Relaxed point defects in ScHo2Ru2Si3 (Cmcm)

Each is one defect in a periodic cell, named by the atoms that it adds and removes. Nearby atoms may have rearranged, and its site needn't be the most stable one. Unless it was free, the lattice is the bulk crystal's, which may come from another functional.

One Ho vacancy (Ho19Ru20Sc10Si30), relaxed in PBEsol:
79
Lattice="0 -10.4793 0 -10.2684 5.2396 0 0 0 -13.2639" pbc="T T T"
Si 0 -9.298 -12.724
Si -6.192 -3.967 -12.69
Si -2.021 -4.01 -12.717
Si -8.248 1.229 -12.717
Si -4.076 1.273 -12.69
Ru -2.007 -8.209 -12.167
Ru -8.261 -2.969 -12.167
Ru -4.094 -3.005 -12.17
Ru 0 -2.94 -12.18
Ru -6.174 2.234 -12.17
Ho -8.217 -6.016 -11.712
Ho -4.143 -6.022 -11.715
Ho -6.126 -0.783 -11.715
Ho -2.052 -0.776 -11.712
Sc 0 -8.86 -10
Si -2.106 -7.11 -9.966
Sc -2.057 -3.704 -9.968
Si -8.162 -1.87 -9.966
Sc -8.211 1.536 -9.968
Si -6.182 -7.103 -9.94
Sc -6.125 -3.685 -9.929
Si -4.087 -1.863 -9.94
Si 0 -1.904 -9.945
Sc -4.143 1.555 -9.929
Ho -8.226 -6.022 -8.18
Ho -4.11 -6.02 -8.183
Ho 0 -6.017 -8.244
Ho -6.158 -0.78 -8.183
Ho -2.042 -0.782 -8.18
Ru -2.057 -8.23 -7.734
Ru -8.212 -2.99 -7.734
Ru -4.111 -2.996 -7.717
Ru 0 -3.007 -7.726
Ru -6.158 2.244 -7.717
Si 0 -9.246 -7.211
Si -6.164 -4.018 -7.176
Si -2.056 -4.021 -7.19
Si -8.212 1.219 -7.19
Si -4.104 1.222 -7.176
Si -6.167 -6.465 -6.078
Si -2.052 -6.466 -6.086
Si -8.216 -1.226 -6.086
Si -4.101 -1.225 -6.078
Si 0 -1.233 -6.076
Ru 0 -7.483 -5.556
Ru -4.111 -7.484 -5.543
Ru -2.051 -2.25 -5.539
Ru -6.158 -2.244 -5.543
Ru -8.218 2.99 -5.539
Ho -4.106 -4.466 -5.082
Ho 0 -4.474 -5.089
Ho -8.226 -4.448 -5.086
Ho -6.163 0.774 -5.082
Ho -2.042 0.791 -5.086
Si 0 -8.572 -3.314
Sc -6.169 -6.814 -3.314
Sc -2.075 -6.789 -3.297
Si -6.163 -3.376 -3.316
Si -2.05 -3.409 -3.308
Sc -4.099 -1.574 -3.314
Sc 0 -1.597 -3.311
Sc -8.194 -1.55 -3.297
Si -8.218 1.831 -3.308
Si -4.105 1.864 -3.316
Ho -8.212 -4.466 -1.556
Ho -2.057 0.774 -1.556
Ho 0 -4.487 -1.485
Ho -4.114 -4.449 -1.526
Ho -6.155 0.791 -1.526
Ru -4.096 -7.466 -1.095
Ru 0 -7.515 -1.056
Ru -6.172 -2.226 -1.095
Ru -2.056 -2.232 -1.102
Ru -8.213 3.008 -1.102
Si -6.163 -6.467 -0.554
Si -4.106 -1.227 -0.554
Si 0 -1.216 -0.551
Si -2.018 -6.44 -0.508
Si -8.25 -1.201 -0.508

One Sc vacancy (Ho20Ru20Sc9Si30), relaxed in PBEsol:
79
Lattice="0 -10.4793 0 -10.2684 5.2396 0 0 0 -13.2639" pbc="T T T"
Si -6.124 -4.028 -12.729
Si -2.043 -4.014 -12.701
Si -8.225 1.225 -12.701
Si -4.144 1.212 -12.729
Si 0 -9.162 -12.605
Ru -2.104 -8.213 -12.232
Ru -8.164 -2.974 -12.232
Ru -4.087 -2.983 -12.156
Ru 0 -2.998 -12.175
Ru -6.181 2.256 -12.156
Ho -4.052 -6.05 -11.709
Ho 0 -6.11 -11.679
Ho -8.258 -5.947 -11.689
Ho -6.217 -0.811 -11.709
Ho -2.01 -0.707 -11.689
Si -1.932 -7.556 -9.948
Si -6.162 -6.958 -9.948
Sc -5.962 -3.728 -9.948
Sc -2.153 -3.578 -9.948
Si -8.337 -2.316 -9.948
Si 0 -1.977 -9.948
Si -4.107 -1.718 -9.948
Sc -4.306 1.511 -9.948
Sc -8.116 1.661 -9.948
Ho -4.052 -6.05 -8.187
Ho 0 -6.11 -8.216
Ho -8.258 -5.947 -8.207
Ho -6.217 -0.811 -8.187
Ho -2.01 -0.707 -8.207
Ru -2.104 -8.213 -7.663
Ru -8.164 -2.974 -7.663
Ru -4.087 -2.983 -7.74
Ru 0 -2.998 -7.72
Ru -6.181 2.256 -7.74
Si 0 -9.162 -7.291
Si -6.124 -4.028 -7.167
Si -2.043 -4.014 -7.195
Si -8.225 1.225 -7.195
Si -4.144 1.212 -7.167
Si -6.166 -6.447 -6.099
Si -4.102 -1.207 -6.099
Si 0 -1.227 -6.093
Si -2.054 -6.444 -6.049
Si -8.214 -1.204 -6.049
Ru -2.049 -2.233 -5.554
Ru -8.219 3.007 -5.554
Ru -4.119 -7.475 -5.535
Ru 0 -7.477 -5.546
Ru -6.15 -2.235 -5.535
Ho -8.224 -4.455 -5.087
Ho 0 -4.451 -5.088
Ho -4.094 -4.448 -5.086
Ho -6.174 0.791 -5.086
Ho -2.045 0.785 -5.087
Si 0 -8.614 -3.316
Sc -6.152 -6.788 -3.316
Sc -2.071 -6.817 -3.316
Si -6.152 -3.391 -3.316
Si -2.05 -3.351 -3.316
Sc -8.197 -1.577 -3.316
Sc -4.117 -1.548 -3.316
Sc 0 -1.545 -3.316
Si -4.116 1.849 -3.316
Si -8.218 1.889 -3.316
Ho -8.224 -4.455 -1.545
Ho 0 -4.451 -1.544
Ho -4.094 -4.448 -1.546
Ho -6.174 0.791 -1.546
Ho -2.045 0.785 -1.545
Ru -4.119 -7.475 -1.097
Ru 0 -7.477 -1.086
Ru -6.15 -2.235 -1.097
Ru -2.049 -2.233 -1.078
Ru -8.219 3.007 -1.078
Si -2.054 -6.444 -0.583
Si -8.214 -1.204 -0.583
Si -6.166 -6.447 -0.533
Si -4.102 -1.207 -0.533
Si 0 -1.227 -0.539

One Ru vacancy (Ho20Ru19Sc10Si30), relaxed in PBEsol:
79
Lattice="0 -10.4793 0 -10.2684 5.2396 0 0 0 -13.2639" pbc="T T T"
Si 0 -9.247 -12.722
Si -6.162 -4.009 -12.715
Si -2.053 -4.011 -12.706
Si -8.215 1.229 -12.706
Si -4.107 1.231 -12.715
Ru -2.054 -8.23 -12.182
Ru -8.215 -2.99 -12.182
Ru -4.105 -2.995 -12.17
Ru 0 -2.991 -12.172
Ru -6.163 2.245 -12.17
Ho -8.212 -6.012 -11.719
Ho -4.111 -6.016 -11.715
Ho 0 -6.013 -11.707
Ho -6.157 -0.776 -11.715
Ho -2.057 -0.772 -11.719
Sc 0 -8.92 -9.953
Si -2.059 -7.103 -9.96
Sc -6.149 -3.679 -9.953
Si -8.21 -1.863 -9.96
Si 0 -1.844 -9.952
Sc -4.119 1.561 -9.953
Si -6.161 -7.091 -9.945
Sc -2.049 -3.663 -9.944
Si -4.108 -1.852 -9.945
Sc -8.22 1.576 -9.944
Ho -8.216 -6.028 -8.172
Ho -4.095 -6.033 -8.172
Ho -6.173 -0.794 -8.172
Ho -2.052 -0.789 -8.172
Ho 0 -6.063 -8.133
Ru -2.082 -8.259 -7.758
Ru -8.187 -3.019 -7.758
Ru -4.102 -2.989 -7.716
Ru 0 -2.955 -7.708
Ru -6.167 2.25 -7.716
Si 0 -9.13 -7.179
Si -6.137 -4.044 -7.18
Si -2.038 -4.016 -7.189
Si -8.23 1.224 -7.189
Si -4.131 1.195 -7.18
Si -6.149 -6.476 -6.066
Si -1.995 -6.506 -6.084
Si -8.274 -1.266 -6.084
Si -4.119 -1.236 -6.066
Si 0 -1.194 -6.047
Ru -4.066 -7.501 -5.554
Ru -6.202 -2.261 -5.554
Ru -2.052 -2.241 -5.537
Ru -8.216 2.998 -5.537
Ho -4.081 -4.476 -5.091
Ho 0 -4.484 -5.068
Ho -8.252 -4.434 -5.091
Ho -6.187 0.764 -5.091
Ho -2.016 0.805 -5.091
Si 0 -8.62 -3.257
Sc -6.156 -6.811 -3.319
Sc -2.146 -6.8 -3.271
Si -6.138 -3.424 -3.332
Si -2.049 -3.384 -3.311
Sc -8.122 -1.561 -3.271
Sc -4.112 -1.571 -3.319
Sc 0 -1.567 -3.306
Si -4.13 1.816 -3.332
Si -8.22 1.855 -3.311
Ho -8.206 -4.461 -1.556
Ho -2.063 0.778 -1.556
Ho -4.109 -4.454 -1.537
Ho 0 -4.465 -1.544
Ho -6.159 0.785 -1.537
Ru -4.097 -7.478 -1.102
Ru 0 -7.455 -1.073
Ru -6.171 -2.238 -1.102
Ru -2.054 -2.242 -1.086
Ru -8.215 2.997 -1.086
Si -6.158 -6.469 -0.553
Si -4.11 -1.229 -0.553
Si 0 -1.22 -0.553
Si -2.052 -6.446 -0.531
Si -8.216 -1.206 -0.531

One Si vacancy (Ho20Ru20Sc10Si29), relaxed in PBEsol:
79
Lattice="0 -10.4793 0 -10.2684 5.2396 0 0 0 -13.2639" pbc="T T T"
Si 0 -9.273 -12.707
Si -6.166 -4.022 -12.708
Si -2.082 -4.017 -12.701
Si -8.187 1.223 -12.701
Si -4.103 1.218 -12.708
Ru -2.048 -8.254 -12.164
Ru -8.22 -3.014 -12.164
Ru -4.121 -2.993 -12.183
Ru 0 -3.04 -12.21
Ru -6.148 2.246 -12.183
Ho -8.231 -6.045 -11.734
Ho -4.119 -6.008 -11.703
Ho 0 -6.009 -11.716
Ho -6.149 -0.769 -11.703
Ho -2.037 -0.805 -11.734
Sc 0 -8.799 -9.948
Si -6.215 -7.137 -9.948
Si -2.068 -7.055 -9.948
Sc -6.182 -3.659 -9.948
Sc -1.84 -3.638 -9.948
Si -4.053 -1.898 -9.948
Si -8.2 -1.816 -9.948
Sc -8.429 1.602 -9.948
Sc -4.087 1.581 -9.948
Ho -8.231 -6.045 -8.162
Ho -4.119 -6.008 -8.193
Ho 0 -6.009 -8.179
Ho -6.149 -0.769 -8.193
Ho -2.037 -0.805 -8.162
Ru -2.048 -8.254 -7.732
Ru -8.22 -3.014 -7.732
Ru -4.121 -2.993 -7.713
Ru 0 -3.04 -7.686
Ru -6.148 2.246 -7.713
Si 0 -9.273 -7.188
Si -6.166 -4.022 -7.187
Si -2.082 -4.017 -7.195
Si -8.187 1.223 -7.195
Si -4.103 1.218 -7.187
Si -6.155 -6.46 -6.086
Si -2.055 -6.477 -6.09
Si -8.213 -1.237 -6.09
Si -4.113 -1.221 -6.086
Si 0 -1.223 -6.074
Ru -4.108 -7.484 -5.549
Ru 0 -7.485 -5.547
Ru -6.161 -2.245 -5.549
Ru -2.06 -2.24 -5.54
Ru -8.208 3 -5.54
Ho -8.214 -4.459 -5.084
Ho -4.108 -4.467 -5.085
Ho 0 -4.451 -5.109
Ho -6.16 0.773 -5.085
Ho -2.054 0.781 -5.084
Si 0 -8.624 -3.316
Sc -6.171 -6.817 -3.316
Sc -2.045 -6.804 -3.316
Si -6.162 -3.379 -3.316
Si -2.053 -3.402 -3.316
Sc -8.224 -1.564 -3.316
Sc -4.097 -1.577 -3.316
Sc 0 -1.577 -3.316
Si -8.215 1.837 -3.316
Si -4.106 1.861 -3.316
Ho -8.214 -4.459 -1.548
Ho -4.108 -4.467 -1.547
Ho 0 -4.451 -1.522
Ho -6.16 0.773 -1.547
Ho -2.054 0.781 -1.548
Ru -4.108 -7.484 -1.083
Ru 0 -7.485 -1.085
Ru -6.161 -2.245 -1.083
Ru -2.06 -2.24 -1.092
Ru -8.208 3 -1.092
Si 0 -1.223 -0.558
Si -6.155 -6.46 -0.546
Si -2.055 -6.477 -0.542
Si -8.213 -1.237 -0.542
Si -4.113 -1.221 -0.546
